Relaxed structures: Pnna BiTaO4(010) on Fd-3m Si(110)

3 cells of BiTaO4(010) on 4 of Si(110), with [100] along [001]; the film is strained by +3.2% and −3.6% in the plane and +0.0% along its normal. The learned potential PET-MAD placed the film on the substrate, for up to three pairs of terminations. DFT then relaxed up to 6 Å on each side of the interface, with the rest of the substrate held and the rest of the film rigid, and the same atoms of each slab alone.

The interface (24 Bi, 8 H, 96 O, 96 Si and 24 Ta atoms), relaxed in r2SCAN+rVV10:
248
Lattice="0 5.431 0 -15.3612 0 0 0 0 60.48" pbc="T T F"
H -15.353 2.223 7.114
H -11.513 2.223 7.114
H -7.673 2.223 7.114
H -3.832 2.223 7.114
H -13.43 4.58 7.114
H -9.589 4.58 7.114
H -5.749 4.58 7.114
H -1.909 4.58 7.114
Si -13.434 0.02 8.329
Si -9.593 0.02 8.329
Si -5.753 0.02 8.329
Si -1.913 0.02 8.329
Si -15.353 1.355 8.33
Si -11.513 1.355 8.33
Si -7.672 1.355 8.33
Si -3.832 1.355 8.33
Si -15.355 2.723 10.23
Si -11.515 2.723 10.23
Si -7.675 2.723 10.23
Si -3.834 2.723 10.23
Si -13.434 4.077 10.229
Si -9.594 4.077 10.229
Si -5.754 4.077 10.229
Si -1.913 4.077 10.229
Si -13.439 0.004 12.144
Si -9.598 0.004 12.144
Si -5.758 0.004 12.144
Si -1.918 0.004 12.144
Si -15.357 1.359 12.142
Si -11.517 1.359 12.142
Si -7.677 1.359 12.142
Si -3.836 1.359 12.142
Si -11.521 2.716 14.057
Si -7.681 2.716 14.057
Si -3.84 2.716 14.057
Si 0 2.716 14.057
Si -13.441 4.073 14.057
Si -9.601 4.073 14.057
Si -5.76 4.073 14.057
Si -1.92 4.073 14.057
Si -13.441 0 15.977
Si -9.601 0 15.977
Si -5.76 0 15.977
Si -1.92 0 15.977
Si -11.521 1.358 15.977
Si -7.681 1.358 15.977
Si -3.84 1.358 15.977
Si 0 1.358 15.977
Si -11.521 2.716 17.897
Si -7.681 2.716 17.897
Si -3.84 2.716 17.897
Si 0 2.716 17.897
Si -13.441 4.073 17.897
Si -9.601 4.073 17.897
Si -5.76 4.073 17.897
Si -1.92 4.073 17.897
Si -13.441 0 19.817
Si -9.601 0 19.817
Si -5.76 0 19.817
Si -1.92 0 19.817
Si -11.521 1.358 19.817
Si -7.681 1.358 19.817
Si -3.84 1.358 19.817
Si 0 1.358 19.817
Si -11.521 2.716 21.738
Si -7.681 2.716 21.738
Si -3.84 2.716 21.738
Si 0 2.716 21.738
Si -13.441 4.073 21.738
Si -9.601 4.073 21.738
Si -5.76 4.073 21.738
Si -1.92 4.073 21.738
Si -13.441 0 23.658
Si -9.601 0 23.658
Si -5.76 0 23.658
Si -1.92 0 23.658
Si -11.521 1.358 23.658
Si -7.681 1.358 23.658
Si -3.84 1.358 23.658
Si 0 1.358 23.658
Si -0.025 2.714 25.543
Si -13.422 4.007 25.495
Si -9.563 4.045 25.504
Si -11.471 2.679 25.577
Si -7.645 2.731 25.569
Si -3.857 2.721 25.692
Si -1.937 4.09 25.651
Si -5.773 4.172 25.681
Si -13.423 5.38 27.341
Si -11.473 1.227 27.445
Si -15.353 1.336 27.417
Si -9.485 5.332 27.442
Si -7.847 1.59 27.62
Si -5.857 0.144 27.68
Si -3.797 1.364 27.71
Si -1.881 5.373 27.67
Si -9.109 3.456 28.906
Si -13.26 4.035 29.204
Si -15.146 2.643 29.327
Si -11.324 2.673 29.302
Si -5.744 4.103 29.535
Si -3.73 2.775 29.687
Si -1.685 4.048 29.719
Bi -10.49 0.56 30.798
Si -7.739 3.707 30.829
Bi -14.436 0.491 30.9
O -1.561 4.972 31.113
O -3.795 2.149 31.247
Bi -4.24 5.264 31.443
O -8.232 2.469 31.788
O -12.237 5.306 31.825
O -13.412 2.267 31.917
O -7.709 4.993 31.862
O -5.438 3.776 32.845
O -5.461 0.985 32.877
O -10.223 0.963 32.963
O -0.27 3.596 32.997
O -10.525 3.726 33.108
O -15.35 0.907 33.209
Ta -4.141 2.449 33.441
Ta -1.364 5.086 33.435
O -2.791 1.042 33.626
Ta -14.162 2.516 33.559
Ta -9.197 2.539 33.551
Ta -6.825 5.199 33.607
Ta -11.799 5.248 33.68
O -2.86 3.781 33.854
O -7.778 1.189 34.345
O -13.185 4.061 34.276
O -12.73 1.321 34.434
O -7.975 3.839 34.391
O -4.799 2.204 35.243
O -5.779 4.889 35.328
O -0.858 4.954 35.324
O -15.034 2.214 35.449
O -9.965 2.172 35.358
O -10.892 4.899 35.398
Bi -14.43 0.292 36.467
Bi -9.309 0.292 36.467
Bi -4.189 0.292 36.467
Bi -11.577 3.005 36.472
Bi -6.457 3.005 36.472
Bi -1.336 3.005 36.472
O -10.873 1.158 37.631
O -5.752 1.158 37.631
O -0.632 1.158 37.631
O -15.135 3.876 37.633
O -10.014 3.876 37.633
O -4.894 3.876 37.633
O -12.979 2.38 38.749
O -7.858 2.38 38.749
O -2.738 2.38 38.749
O -13.026 5.095 38.754
O -7.906 5.095 38.754
O -2.785 5.095 38.754
Ta -11.72 0.892 39.413
Ta -6.599 0.892 39.413
Ta -1.479 0.892 39.413
Ta -14.28 3.609 39.408
Ta -9.16 3.609 39.408
Ta -4.04 3.609 39.408
O -10.434 2.351 40.069
O -5.314 2.351 40.069
O -0.193 2.351 40.069
O -10.452 5.066 40.079
O -5.331 5.066 40.079
O -0.211 5.066 40.079
O -12.567 1.172 41.19
O -7.447 1.172 41.19
O -2.326 1.172 41.19
O -13.442 3.882 41.194
O -8.322 3.882 41.194
O -3.201 3.882 41.194
Bi -14.138 0.305 42.347
Bi -9.018 0.305 42.347
Bi -3.898 0.305 42.347
Bi -11.868 3.019 42.349
Bi -6.748 3.019 42.349
Bi -1.627 3.019 42.349
O -13.435 2.152 43.509
O -8.315 2.152 43.509
O -3.194 2.152 43.509
O -12.573 4.863 43.508
O -7.452 4.863 43.508
O -2.332 4.863 43.508
O -10.428 0.937 44.628
O -5.308 0.937 44.628
O -0.188 0.937 44.628
O -10.459 3.654 44.63
O -5.339 3.654 44.63
O -0.218 3.654 44.63
Ta -14.283 2.416 45.289
Ta -9.163 2.416 45.289
Ta -4.042 2.416 45.289
Ta -11.724 5.131 45.289
Ta -6.604 5.131 45.289
Ta -1.483 5.131 45.289
O -13.01 0.947 45.946
O -7.889 0.947 45.946
O -2.769 0.947 45.946
O -12.999 3.661 45.951
O -7.878 3.661 45.951
O -2.758 3.661 45.951
O -15.126 2.141 47.072
O -10.005 2.141 47.072
O -4.885 2.141 47.072
O -10.883 4.861 47.072
O -5.763 4.861 47.072
O -0.643 4.861 47.072
Bi -14.43 0.292 48.225
Bi -9.309 0.292 48.225
Bi -4.189 0.292 48.225
Bi -11.577 3.005 48.23
Bi -6.457 3.005 48.23
Bi -1.336 3.005 48.23
O -15.094 3.857 49.35
O -9.973 3.857 49.35
O -4.853 3.857 49.35
O -10.878 1.132 49.429
O -5.758 1.132 49.429
O -0.637 1.132 49.429
O -12.874 2.493 50.483
O -7.753 2.493 50.483
O -2.633 2.493 50.483
O -13.23 5.298 50.518
O -8.11 5.298 50.518
O -2.989 5.298 50.518
Ta -14.175 3.67 51.135
Ta -9.055 3.67 51.135
Ta -3.934 3.67 51.135
Ta -11.755 0.881 51.236
Ta -6.635 0.881 51.236
Ta -1.514 0.881 51.236
O -10.352 2.34 51.777
O -5.232 2.34 51.777
O -0.112 2.34 51.777
O -10.709 4.842 51.847
O -5.588 4.842 51.847
O -0.468 4.842 51.847
O -13.382 3.927 52.863
O -8.261 3.927 52.863
O -3.141 3.927 52.863
O -12.35 1.368 52.97
O -7.23 1.368 52.97
O -2.11 1.368 52.97
Bi -11.502 3.264 53.435
Bi -6.381 3.264 53.435
Bi -1.261 3.264 53.435

The strained slab of Pnna BiTaO4(010) alone (24 Bi, 96 O and 24 Ta atoms), relaxed in r2SCAN+rVV10:
144
Lattice="0 5.431 0 -15.3612 0 0 0 0 35.84" pbc="T T F"
Bi -14.274 0.487 6.796
Bi -9.154 0.487 6.796
Bi -4.033 0.487 6.796
O -13.693 2.396 7.329
O -8.572 2.396 7.33
O -3.452 2.396 7.33
O -12.454 5.242 7.432
O -7.334 5.242 7.432
O -2.213 5.242 7.432
O -15.203 0.78 8.662
O -10.083 0.78 8.662
O -4.962 0.78 8.662
O -10.617 3.641 8.698
O -5.496 3.641 8.699
O -0.376 3.64 8.698
Ta -14.262 2.623 9.187
Ta -9.141 2.623 9.187
Ta -4.021 2.623 9.187
Ta -11.759 5.248 9.247
Ta -6.639 5.248 9.248
Ta -1.518 5.248 9.247
O -12.695 1.353 9.83
O -7.575 1.353 9.83
O -2.454 1.353 9.83
O -13.187 4.049 9.877
O -8.066 4.049 9.877
O -2.946 4.049 9.877
O -15.023 2.137 10.965
O -9.903 2.138 10.965
O -4.782 2.138 10.965
O -10.933 4.893 11.046
O -5.813 4.893 11.046
O -0.692 4.893 11.046
Bi -14.379 0.248 12.104
Bi -9.258 0.248 12.104
Bi -4.138 0.248 12.104
Bi -11.526 2.961 12.11
Bi -6.406 2.961 12.11
Bi -1.286 2.961 12.11
O -10.822 1.114 13.268
O -5.702 1.114 13.268
O -0.581 1.114 13.268
O -15.084 3.833 13.27
O -9.964 3.833 13.27
O -4.843 3.833 13.27
O -12.928 2.336 14.387
O -7.808 2.336 14.387
O -2.687 2.336 14.387
O -12.975 5.051 14.392
O -7.855 5.051 14.392
O -2.735 5.051 14.392
Ta -14.229 3.565 15.046
Ta -9.109 3.565 15.046
Ta -3.989 3.565 15.046
Ta -11.669 0.849 15.051
Ta -6.548 0.849 15.051
Ta -1.428 0.849 15.051
O -10.383 2.307 15.707
O -5.263 2.307 15.707
O -0.142 2.307 15.707
O -10.401 5.022 15.716
O -5.28 5.022 15.716
O -0.16 5.022 15.716
O -12.516 1.128 16.828
O -7.396 1.128 16.828
O -2.276 1.128 16.828
O -13.391 3.839 16.831
O -8.271 3.839 16.831
O -3.151 3.839 16.831
Bi -14.088 0.261 17.985
Bi -8.967 0.261 17.985
Bi -3.847 0.261 17.985
Bi -11.817 2.975 17.986
Bi -6.697 2.975 17.986
Bi -1.577 2.975 17.986
O -13.384 2.109 19.147
O -8.264 2.109 19.147
O -3.143 2.109 19.147
O -12.522 4.819 19.146
O -7.402 4.819 19.146
O -2.281 4.819 19.146
O -10.378 0.893 20.266
O -5.257 0.893 20.266
O -0.137 0.893 20.266
O -10.408 3.61 20.268
O -5.288 3.61 20.268
O -0.168 3.61 20.268
Ta -14.232 2.372 20.927
Ta -9.112 2.372 20.927
Ta -3.992 2.372 20.927
Ta -11.673 5.087 20.926
Ta -6.553 5.087 20.926
Ta -1.432 5.087 20.926
O -12.959 0.903 21.584
O -7.839 0.903 21.584
O -2.718 0.903 21.584
O -12.948 3.618 21.589
O -7.828 3.618 21.589
O -2.707 3.618 21.589
O -15.075 2.097 22.71
O -9.954 2.097 22.71
O -4.834 2.097 22.71
O -10.833 4.817 22.709
O -5.712 4.817 22.709
O -0.592 4.817 22.709
Bi -14.379 0.248 23.863
Bi -9.258 0.248 23.863
Bi -4.138 0.248 23.863
Bi -11.526 2.961 23.868
Bi -6.406 2.961 23.868
Bi -1.286 2.961 23.868
O -15.043 3.813 24.988
O -9.923 3.813 24.988
O -4.802 3.813 24.988
O -10.828 1.089 25.067
O -5.707 1.089 25.067
O -0.587 1.089 25.067
O -12.823 2.45 26.121
O -7.703 2.45 26.121
O -2.582 2.45 26.121
O -13.179 5.254 26.155
O -8.059 5.254 26.155
O -2.938 5.254 26.155
Ta -14.124 3.626 26.773
Ta -9.004 3.626 26.773
Ta -3.884 3.626 26.773
Ta -11.704 0.837 26.874
Ta -6.584 0.837 26.874
Ta -1.464 0.837 26.874
O -10.302 2.296 27.415
O -5.181 2.296 27.415
O -0.061 2.296 27.415
O -10.658 4.799 27.485
O -5.537 4.799 27.485
O -0.417 4.799 27.485
O -13.331 3.883 28.5
O -8.21 3.883 28.5
O -3.09 3.883 28.5
O -12.3 1.324 28.608
O -7.179 1.324 28.608
O -2.059 1.324 28.608
Bi -11.451 3.221 29.072
Bi -6.33 3.221 29.072
Bi -1.21 3.221 29.072
